Relaxed structures: P42/mnm MgF2(110) on P3221 SiO2(10-10)

4 cells of MgF2(110) on 3 of SiO2(10-10), with [1-11] along [1-21-3]; the film is strained by +2.7% and −2.4% in the plane and +0.6% along its normal. The learned potential PET-MAD placed the film on the substrate, for up to three pairs of terminations. DFT then relaxed up to 6 Å on each side of the interface, with the rest of the substrate held and the rest of the film rigid, and the same atoms of each slab alone.

The interface (96 F, 48 Mg, 90 O and 45 Si atoms), relaxed in r2SCAN+rVV10:
279
Lattice="4.874 5.3827 0 -9.748 5.3827 0 0 0 56" pbc="T T F"
O -5.275 4.505 7.44
O -0.401 4.505 7.44
O -5.275 9.888 7.44
Si -4.905 3.753 8.691
Si -0.031 3.753 8.691
Si -4.905 9.136 8.691
O -0.739 2.419 9.233
O -5.613 7.802 9.233
O -0.739 7.802 9.233
O -3.799 4.196 9.787
O 1.075 4.196 9.787
O -3.799 9.578 9.787
O -7.62 6.56 10.377
O -2.746 6.56 10.377
O 2.128 6.56 10.377
Si -1.279 1.794 10.622
Si -6.153 7.177 10.622
Si -1.279 7.177 10.622
Si -8.588 5.38 10.898
Si -3.714 5.38 10.898
Si 1.16 5.38 10.898
O -0.319 0.599 11.129
O -5.193 5.982 11.129
O -0.319 5.982 11.129
O -1.312 2.972 11.725
O -6.186 8.355 11.725
O -1.312 8.355 11.725
O -8.052 4.76 12.282
O -3.178 4.76 12.282
O 1.696 4.76 12.282
Si -2.255 3.579 12.885
Si 2.619 3.579 12.885
Si -2.255 8.961 12.885
O -3.198 2.396 13.449
O 1.676 2.396 13.449
O -3.198 7.778 13.449
O -6.204 4.193 14.05
O -1.33 4.193 14.05
O 3.544 4.193 14.05
O -0.345 1.19 14.618
O -5.219 6.573 14.618
O -0.345 6.573 14.618
Si 1.132 1.794 14.844
Si -3.742 7.177 14.844
Si 1.132 7.177 14.844
Si -6.179 5.383 15.144
Si -1.305 5.383 15.144
Si 3.569 5.383 15.144
O -7.656 5.987 15.37
O -2.782 5.987 15.37
O 2.092 5.987 15.37
O -3.767 2.984 15.938
O 1.107 2.984 15.938
O -3.767 8.367 15.938
O -5.636 4.779 16.536
O -0.762 4.779 16.536
O 4.112 4.779 16.536
Si -4.701 3.589 17.105
Si 0.173 3.589 17.105
Si -4.701 8.971 17.105
O -0.762 2.398 17.673
O -5.636 7.781 17.673
O -0.762 7.781 17.673
O -3.767 4.193 18.271
O 1.107 4.193 18.271
O -3.767 9.575 18.271
O -7.656 6.573 18.839
O -2.782 6.573 18.839
O 2.092 6.573 18.839
Si -1.305 1.794 19.065
Si -6.179 7.177 19.065
Si -1.305 7.177 19.065
Si -8.616 5.383 19.365
Si -3.742 5.383 19.365
Si 1.132 5.383 19.365
O -0.345 0.604 19.591
O -5.219 5.987 19.591
O -0.345 5.987 19.591
O -1.33 2.984 20.159
O -6.204 8.367 20.159
O -1.33 8.367 20.159
O -8.073 4.779 20.757
O -3.199 4.779 20.757
O 1.675 4.779 20.757
Si -2.264 3.589 21.326
Si 2.61 3.589 21.326
Si -2.264 8.971 21.326
O -3.199 2.398 21.894
O 1.675 2.398 21.894
O -3.199 7.781 21.894
O -6.204 4.193 22.492
O -1.33 4.193 22.492
O 3.544 4.193 22.492
O -0.345 1.19 23.06
O -5.219 6.573 23.06
O -0.345 6.573 23.06
Si 1.132 1.794 23.286
Si -3.742 7.177 23.286
Si 1.132 7.177 23.286
Si -6.18 5.377 23.591
Si -1.306 5.391 23.576
Si 3.581 5.371 23.598
O -7.657 5.987 23.82
O -2.792 5.975 23.802
O 2.11 5.997 23.815
O 1.18 3.037 24.329
O -3.866 2.916 24.445
O -3.74 8.355 24.382
O -5.676 4.735 24.989
O 4.147 4.743 24.979
O -0.716 4.842 24.957
Si 0.334 3.748 25.509
Si -4.876 3.457 25.581
Si -4.547 9.056 25.581
O -0.532 2.59 26.177
O -0.969 7.695 26.197
O 1.339 4.509 26.521
O -5.28 7.918 26.457
O -3.438 9.805 26.501
O -3.971 3.99 26.813
O -2.537 1.483 27.259
O -7.403 6.793 27.362
O -2.531 6.02 27.537
Si -1.026 2.021 27.609
Si -8.437 5.592 27.58
Si 1.404 5.637 27.669
Si -1.301 7.105 27.698
O -0.209 0.604 27.785
Si -5.93 7.334 27.818
Si -3.78 5.131 27.877
O -0.062 6.11 28.138
O -5.089 5.966 28.302
O -0.696 2.991 28.802
O -1.645 8.171 28.794
F 2.119 4.837 28.89
F -8.063 5.02 29.04
O -5.846 8.239 29.087
F -3.662 4.37 29.358
F -3.017 1.728 29.77
Mg -0.078 2.88 30.648
Mg -2.227 8.369 30.648
F -2.91 6.455 30.704
F -0.533 0.885 30.795
F 1.817 2.103 30.785
Mg -4.731 5.664 30.751
Mg 2.406 5.668 30.822
F 0.619 4.776 30.902
F -6.508 4.884 30.892
Mg -8.43 5.591 30.948
Mg -6.011 8.356 30.933
Mg -1.087 5.667 30.982
F -4.088 9.085 31.01
Mg -3.514 2.938 31.05
F -1.781 3.851 31.105
F -0.46 7.513 31.09
F 3.057 4.313 32.08
F -4.18 4.388 32.113
F -5.372 6.951 32.057
F 1.959 6.927 32.268
F 0.061 2.889 32.803
F -2.32 8.32 32.815
F -8.415 5.643 32.872
F -1.133 5.649 32.903
Mg 0.689 1.598 34.134
F -2.374 3.48 34.137
Mg -4.172 4.301 34.138
Mg -0.524 4.257 34.117
Mg 3.122 4.286 34.127
F -5.984 5.099 34.132
F -3.582 6.184 34.128
Mg -5.388 6.972 34.119
Mg -1.727 6.999 34.144
F -7.195 7.782 34.091
F 0.116 7.804 34.142
F -4.814 8.858 34.081
Mg -2.949 9.649 34.12
F -1.137 0.763 34.167
F 1.315 5.07 34.16
Mg 1.92 6.964 34.187
F 0.088 2.935 35.441
F -8.441 5.627 35.441
F -1.13 5.627 35.441
F -2.349 8.318 35.441
F -4.171 4.284 36.117
F 3.14 4.284 36.117
F -5.39 6.976 36.117
F 1.921 6.976 36.117
F -0.507 1.055 37.409
F 1.907 2.127 37.411
Mg -3.565 2.937 37.41
Mg 0.09 2.937 37.41
F -1.726 3.746 37.409
F -6.622 4.818 37.411
F 0.689 4.818 37.411
Mg -8.439 5.628 37.41
Mg -4.784 5.628 37.41
Mg -1.128 5.628 37.41
Mg 2.527 5.628 37.41
F -2.944 6.437 37.409
F -0.53 7.51 37.411
Mg -6.002 8.32 37.41
Mg -2.347 8.32 37.41
F -4.163 9.129 37.409
F -4.176 4.281 38.703
F 3.135 4.281 38.703
F -5.395 6.972 38.703
F 1.916 6.972 38.703
F 0.094 2.939 39.378
F -8.436 5.63 39.378
F -1.125 5.63 39.378
F -2.343 8.321 39.378
F -1.139 0.781 40.672
Mg 0.7 1.591 40.671
F -2.358 3.473 40.672
Mg -4.175 4.283 40.671
Mg -0.519 4.283 40.671
Mg 3.137 4.283 40.671
F -5.99 5.092 40.67
F 1.321 5.092 40.67
F -3.576 6.164 40.672
Mg -5.393 6.974 40.671
Mg -1.737 6.974 40.671
Mg 1.918 6.974 40.671
F -7.209 7.783 40.67
F 0.102 7.783 40.67
F -4.795 8.855 40.672
Mg -2.956 9.665 40.671
F 0.088 2.935 41.964
F -8.441 5.627 41.964
F -1.13 5.627 41.964
F -2.349 8.318 41.964
F -4.171 4.284 42.639
F 3.14 4.284 42.639
F -5.39 6.976 42.639
F 1.921 6.976 42.639
F 1.915 2.135 43.949
Mg -3.562 2.938 43.906
F -6.615 4.826 43.949
F 0.696 4.826 43.949
Mg -4.781 5.63 43.906
Mg 2.53 5.63 43.906
F -0.522 7.518 43.949
Mg -5.999 8.321 43.906
F -0.508 1.051 43.953
Mg 0.092 2.939 43.984
F -1.727 3.743 43.953
Mg -8.437 5.63 43.984
Mg -1.126 5.63 43.984
F -2.946 6.434 43.953
Mg -2.345 8.322 43.984
F -4.164 9.125 43.953
F -4.176 4.281 45.213
F 3.135 4.281 45.213
F -5.394 6.973 45.213
F 1.917 6.973 45.213
F 0.093 2.94 45.964
F -8.437 5.632 45.964
F -1.126 5.632 45.964
F -2.344 8.323 45.964
Mg -4.173 4.284 47.126
Mg 3.138 4.284 47.126
Mg -5.392 6.975 47.126
Mg 1.919 6.975 47.126
F -1.197 0.761 47.339
F -2.415 3.452 47.339
F -5.928 5.115 47.336
F 1.383 5.115 47.336
F -3.634 6.144 47.339
F -7.146 7.806 47.336
F 0.165 7.806 47.336
F -4.852 8.835 47.339
Mg 0.701 1.595 47.371
Mg -0.518 4.286 47.371
Mg -1.736 6.977 47.371
Mg -2.955 9.669 47.371
F 0.092 2.94 48.543
F -8.438 5.632 48.543
F -1.127 5.632 48.543
F -2.345 8.323 48.543

The strained slab of P42/mnm MgF2(110) alone (96 F and 48 Mg atoms), relaxed in r2SCAN+rVV10:
144
Lattice="4.874 5.3827 0 -9.748 5.3827 0 0 0 33.6" pbc="T T F"
F -4.172 4.269 7.301
F 3.139 4.269 7.302
F -5.391 6.96 7.301
F 1.92 6.96 7.301
F -0.447 1.063 8.515
F 1.846 2.09 8.509
Mg -3.565 2.922 8.458
F -1.665 3.754 8.514
F -6.684 4.781 8.508
F 0.628 4.781 8.509
Mg -4.784 5.614 8.458
Mg 2.527 5.614 8.459
F -2.883 6.445 8.515
F -0.591 7.473 8.509
Mg -6.002 8.305 8.459
F -4.102 9.137 8.515
Mg 0.091 2.922 8.708
Mg -8.439 5.613 8.708
Mg -1.128 5.613 8.708
Mg -2.346 8.305 8.708
F -4.176 4.267 9.879
F 3.135 4.267 9.879
F -5.395 6.958 9.879
F 1.916 6.959 9.879
F 0.094 2.923 10.627
F -8.435 5.615 10.627
F -1.124 5.615 10.627
F -2.343 8.306 10.627
F -1.133 0.774 11.891
Mg 0.702 1.577 11.932
F -2.351 3.465 11.891
Mg -4.172 4.269 11.855
Mg -0.517 4.269 11.932
Mg 3.139 4.269 11.855
F -5.993 5.072 11.896
F 1.318 5.072 11.896
F -3.57 6.157 11.89
Mg -5.391 6.96 11.855
Mg -1.735 6.96 11.932
Mg 1.92 6.96 11.855
F -7.211 7.763 11.896
F 0.1 7.764 11.896
F -4.788 8.848 11.89
Mg -2.954 9.651 11.932
F 0.091 2.922 13.201
F -8.438 5.613 13.201
F -1.127 5.613 13.201
F -2.346 8.305 13.201
F -4.168 4.271 13.877
F 3.143 4.271 13.877
F -5.387 6.962 13.877
F 1.924 6.962 13.877
F -0.504 1.041 15.168
F 1.91 2.114 15.17
Mg -3.562 2.924 15.169
Mg 0.093 2.924 15.169
F -1.723 3.733 15.168
F -6.62 4.805 15.17
F 0.691 4.805 15.17
Mg -8.437 5.615 15.169
Mg -4.781 5.615 15.169
Mg -1.126 5.615 15.169
Mg 2.53 5.615 15.169
F -2.941 6.424 15.168
F -0.527 7.497 15.17
Mg -5.999 8.306 15.169
Mg -2.344 8.306 15.169
F -4.16 9.115 15.168
F -4.174 4.268 16.462
F 3.137 4.268 16.462
F -5.392 6.959 16.462
F 1.919 6.959 16.462
F 0.096 2.925 17.138
F -8.433 5.617 17.138
F -1.122 5.617 17.138
F -2.341 8.308 17.138
F -1.137 0.768 18.431
Mg 0.702 1.578 18.431
F -2.355 3.459 18.431
Mg -4.172 4.269 18.43
Mg -0.516 4.269 18.431
Mg 3.139 4.269 18.43
F -5.988 5.078 18.429
F 1.323 5.078 18.429
F -3.574 6.151 18.431
Mg -5.39 6.961 18.43
Mg -1.735 6.961 18.431
Mg 1.921 6.961 18.43
F -7.206 7.77 18.429
F 0.105 7.77 18.429
F -4.792 8.842 18.431
Mg -2.953 9.652 18.431
F 0.091 2.922 19.723
F -8.438 5.613 19.723
F -1.127 5.613 19.723
F -2.346 8.305 19.723
F -4.168 4.271 20.399
F 3.143 4.271 20.399
F -5.387 6.962 20.399
F 1.924 6.962 20.399
F -0.506 1.038 21.713
F 1.918 2.122 21.709
Mg -3.56 2.925 21.665
Mg 0.095 2.926 21.744
F -1.724 3.729 21.713
F -6.612 4.813 21.709
F 0.699 4.813 21.709
Mg -8.434 5.617 21.744
Mg -4.778 5.617 21.665
Mg -1.123 5.617 21.744
Mg 2.533 5.617 21.665
F -2.943 6.421 21.713
F -0.519 7.505 21.709
Mg -5.997 8.308 21.665
Mg -2.342 8.309 21.744
F -4.161 9.112 21.713
F -4.173 4.268 22.973
F 3.138 4.268 22.973
F -5.391 6.959 22.973
F 1.92 6.959 22.973
F 0.096 2.927 23.723
F -8.434 5.618 23.723
F -1.123 5.618 23.723
F -2.341 8.31 23.723
Mg -4.171 4.27 24.886
Mg 3.14 4.27 24.886
Mg -5.389 6.962 24.886
Mg 1.922 6.962 24.886
F -1.194 0.747 25.099
Mg 0.703 1.581 25.13
F -2.413 3.439 25.099
Mg -0.515 4.273 25.13
F -5.925 5.101 25.096
F 1.386 5.101 25.096
F -3.631 6.13 25.099
Mg -1.734 6.964 25.13
F -7.144 7.793 25.096
F 0.167 7.793 25.096
F -4.85 8.822 25.099
Mg -2.952 9.655 25.13
F 0.094 2.927 26.302
F -8.435 5.618 26.302
F -1.124 5.618 26.302
F -2.343 8.31 26.302

The interface (96 F, 48 Mg, 90 O and 45 Si atoms), relaxed in r2SCAN+rVV10:
279
Lattice="4.874 5.3827 0 -9.748 5.3827 0 0 0 53.76" pbc="T T F"
O -3.89 3.945 6.675
O 0.984 3.945 6.675
O -3.89 9.328 6.675
O -6.995 6.143 6.914
O -2.121 6.143 6.914
O 2.753 6.143 6.914
Si -8.28 5.165 7.465
Si -3.406 5.165 7.465
Si 1.468 5.165 7.465
Si -1.035 1.584 7.683
Si -5.91 6.967 7.683
Si -1.035 6.967 7.683
O 0.406 1.032 7.771
O -4.468 6.415 7.771
O 0.406 6.415 7.771
O -1.316 2.802 8.627
O -6.19 8.185 8.627
O -1.316 8.185 8.627
O -7.778 4.863 9.029
O -2.904 4.863 9.029
O 1.97 4.863 9.029
Si -2.238 3.586 9.724
Si 2.636 3.586 9.724
Si -2.238 8.969 9.724
O -3.248 2.47 10.299
O 1.626 2.47 10.299
O -3.248 7.852 10.299
O -6.176 4.16 10.911
O -1.302 4.16 10.911
O 3.572 4.16 10.911
O -0.342 1.18 11.434
O -5.216 6.563 11.434
O -0.342 6.563 11.434
Si 1.129 1.802 11.679
Si -3.745 7.185 11.679
Si 1.129 7.185 11.679
Si -6.179 5.383 11.979
Si -1.305 5.383 11.979
Si 3.569 5.383 11.979
O -7.656 5.987 12.205
O -2.782 5.987 12.205
O 2.092 5.987 12.205
O -3.767 2.984 12.774
O 1.107 2.984 12.774
O -3.767 8.367 12.774
O -5.636 4.779 13.372
O -0.762 4.779 13.372
O 4.112 4.779 13.372
Si -4.701 3.589 13.94
Si 0.173 3.589 13.94
Si -4.701 8.971 13.94
O -0.762 2.398 14.508
O -5.636 7.781 14.508
O -0.762 7.781 14.508
O -3.767 4.193 15.106
O 1.107 4.193 15.106
O -3.767 9.575 15.106
O -7.656 6.573 15.675
O -2.782 6.573 15.675
O 2.092 6.573 15.675
Si -1.305 1.794 15.9
Si -6.179 7.177 15.9
Si -1.305 7.177 15.9
Si -8.616 5.383 16.201
Si -3.742 5.383 16.201
Si 1.132 5.383 16.201
O -0.345 0.604 16.426
O -5.219 5.987 16.426
O -0.345 5.987 16.426
O -1.33 2.984 16.995
O -6.204 8.367 16.995
O -1.33 8.367 16.995
O -8.073 4.779 17.593
O -3.199 4.779 17.593
O 1.675 4.779 17.593
Si -2.264 3.589 18.161
Si 2.61 3.589 18.161
Si -2.264 8.971 18.161
O -3.199 2.398 18.729
O 1.675 2.398 18.729
O -3.199 7.781 18.729
O -6.204 4.193 19.327
O -1.33 4.193 19.327
O 3.544 4.193 19.327
O -0.345 1.19 19.895
O -5.219 6.573 19.895
O -0.345 6.573 19.895
Si 1.132 1.794 20.121
Si -3.742 7.177 20.121
Si 1.132 7.177 20.121
Si -6.179 5.383 20.422
Si -1.305 5.383 20.422
Si 3.569 5.383 20.422
O -7.656 5.987 20.647
O -2.782 5.987 20.647
O 2.092 5.987 20.647
O -3.767 2.984 21.216
O 1.107 2.984 21.216
O -3.767 8.367 21.216
O -5.612 4.741 21.803
O 4.135 4.802 21.816
O -0.696 4.862 21.807
Si -4.72 3.531 22.421
Si 0.181 3.635 22.37
Si -4.74 8.937 22.351
O -0.844 2.49 22.829
O -5.701 7.763 22.839
O -0.83 7.881 23.203
O -7.542 6.24 23.457
O -3.732 4.023 23.587
O 1.012 4.167 23.642
O -3.881 9.396 23.626
O 2.123 6.532 23.843
O -2.553 6.205 23.988
Si -6.248 6.948 24.105
Si -1.337 1.824 24.199
Si -8.563 5.435 24.375
Si -1.324 7.079 24.529
Si -3.662 5.242 24.627
O -0.22 0.748 24.659
Si 1.296 5.405 24.653
O -5.097 5.983 24.712
O -0.117 6.127 25.098
O -6.902 7.796 25.3
O -1.492 2.89 25.393
O -2.07 7.999 25.703
O 2.331 4.872 25.795
O -7.788 5.089 25.771
O -3.21 4.719 26.094
O -4.816 8.827 26.183
Si 3.252 3.596 26.316
Si -3.219 8.981 26.274
Si -2.452 3.362 26.608
O -3.394 2.352 27.314
F -1.244 3.781 27.709
O 2.91 3.443 27.838
F -2.99 8.994 27.917
F -1.953 6.354 28.149
F 0.452 0.875 28.213
Mg -3.767 2.192 29.222
F 0.543 5.629 29.231
F -6.755 5.753 29.246
F -5.567 3.132 29.291
Mg -1.359 5.01 29.342
F -4.436 6.879 29.256
F -1.951 1.332 29.422
F -3.214 4.196 29.411
Mg 2.369 4.801 29.364
Mg -2.496 7.605 29.417
Mg -6.299 7.702 29.406
Mg -0.154 2.136 29.501
Mg -8.639 5.003 29.469
Mg -4.964 4.984 29.514
F 1.574 3.009 29.799
F -5.488 9.503 29.77
F -0.85 3.592 30.594
F -3.045 8.996 30.642
F -1.923 6.296 30.731
F 0.524 0.873 30.813
F -3.822 2.224 31.313
F -5.017 4.942 31.418
F 2.299 4.941 31.387
F -6.219 7.547 31.393
Mg -0.744 3.581 32.65
Mg 0.473 0.881 32.732
F -1.344 1.707 32.666
F 1.058 2.778 32.696
Mg -4.389 3.559 32.673
Mg 2.907 3.574 32.654
F -2.56 4.383 32.67
F -7.452 5.45 32.71
F -0.148 5.456 32.664
Mg -5.619 6.27 32.727
Mg -1.953 6.269 32.699
Mg 1.692 6.274 32.655
F -3.766 7.08 32.658
F -1.359 8.157 32.687
Mg -3.173 8.962 32.676
F -4.984 9.746 32.697
F -3.788 2.229 33.985
F -5.006 4.92 33.985
F 2.304 4.92 33.985
F -6.225 7.612 33.985
F 0.482 0.887 34.66
F -0.736 3.578 34.66
F -1.955 6.269 34.66
F -3.173 8.961 34.66
F -1.969 1.421 35.954
Mg -3.786 2.231 35.953
Mg -0.13 2.231 35.953
F 1.709 3.04 35.952
F -3.188 4.112 35.954
Mg -8.66 4.922 35.953
Mg -5.005 4.922 35.953
Mg -1.349 4.922 35.953
Mg 2.306 4.922 35.953
F -6.821 5.731 35.952
F 0.491 5.731 35.952
F -4.406 6.804 35.954
Mg -6.223 7.614 35.953
Mg -2.567 7.613 35.953
F -0.728 8.422 35.952
F -5.625 9.495 35.954
F 0.477 0.883 37.246
F -0.742 3.575 37.246
F -1.96 6.266 37.246
F -3.179 8.958 37.246
F -3.783 2.232 37.921
F -5.001 4.924 37.921
F 2.31 4.924 37.921
F -6.22 7.615 37.921
Mg 0.479 0.885 39.214
F -1.337 1.694 39.213
F 1.077 2.766 39.215
Mg -4.395 3.576 39.214
Mg -0.74 3.577 39.214
Mg 2.916 3.576 39.214
F -2.556 4.385 39.213
F -7.453 5.458 39.215
F -0.142 5.458 39.215
Mg -5.614 6.268 39.214
Mg -1.958 6.268 39.214
Mg 1.697 6.268 39.214
F -3.774 7.077 39.213
F -1.36 8.149 39.215
Mg -3.177 8.959 39.214
F -4.993 9.768 39.213
F -3.788 2.229 40.507
F -5.006 4.92 40.507
F 2.304 4.92 40.507
F -6.225 7.612 40.507
F 0.482 0.887 41.183
F -0.736 3.578 41.183
F -1.955 6.269 41.183
F -3.173 8.961 41.183
Mg -0.128 2.232 42.449
Mg -8.657 4.924 42.449
Mg -1.346 4.924 42.449
Mg -2.565 7.615 42.449
F -1.962 1.429 42.492
Mg -3.784 2.233 42.527
F 1.708 3.036 42.497
F -3.18 4.12 42.492
Mg -5.002 4.924 42.527
Mg 2.308 4.924 42.527
F -6.822 5.728 42.497
F 0.489 5.728 42.497
F -4.399 6.812 42.492
Mg -6.221 7.616 42.527
F -0.729 8.419 42.497
F -5.617 9.503 42.492
F 0.478 0.884 43.756
F -0.741 3.575 43.756
F -1.959 6.266 43.756
F -3.178 8.958 43.756
F -3.784 2.234 44.507
F -5.002 4.925 44.507
F 2.309 4.925 44.507
F -6.221 7.617 44.507
Mg 0.48 0.886 45.669
Mg -0.739 3.577 45.669
Mg -1.957 6.269 45.669
Mg -3.176 8.96 45.669
F -1.275 1.717 45.879
F 1.019 2.746 45.882
Mg -4.394 3.58 45.914
Mg 2.917 3.58 45.914
F -2.493 4.408 45.879
F -7.51 5.437 45.882
F -0.199 5.437 45.882
Mg -5.613 6.271 45.914
Mg 1.698 6.271 45.914
F -3.712 7.1 45.879
F -1.418 8.129 45.882
F -4.93 9.791 45.879
F -3.785 2.234 47.086
F -5.003 4.926 47.086
F 2.308 4.926 47.086
F -6.222 7.617 47.086
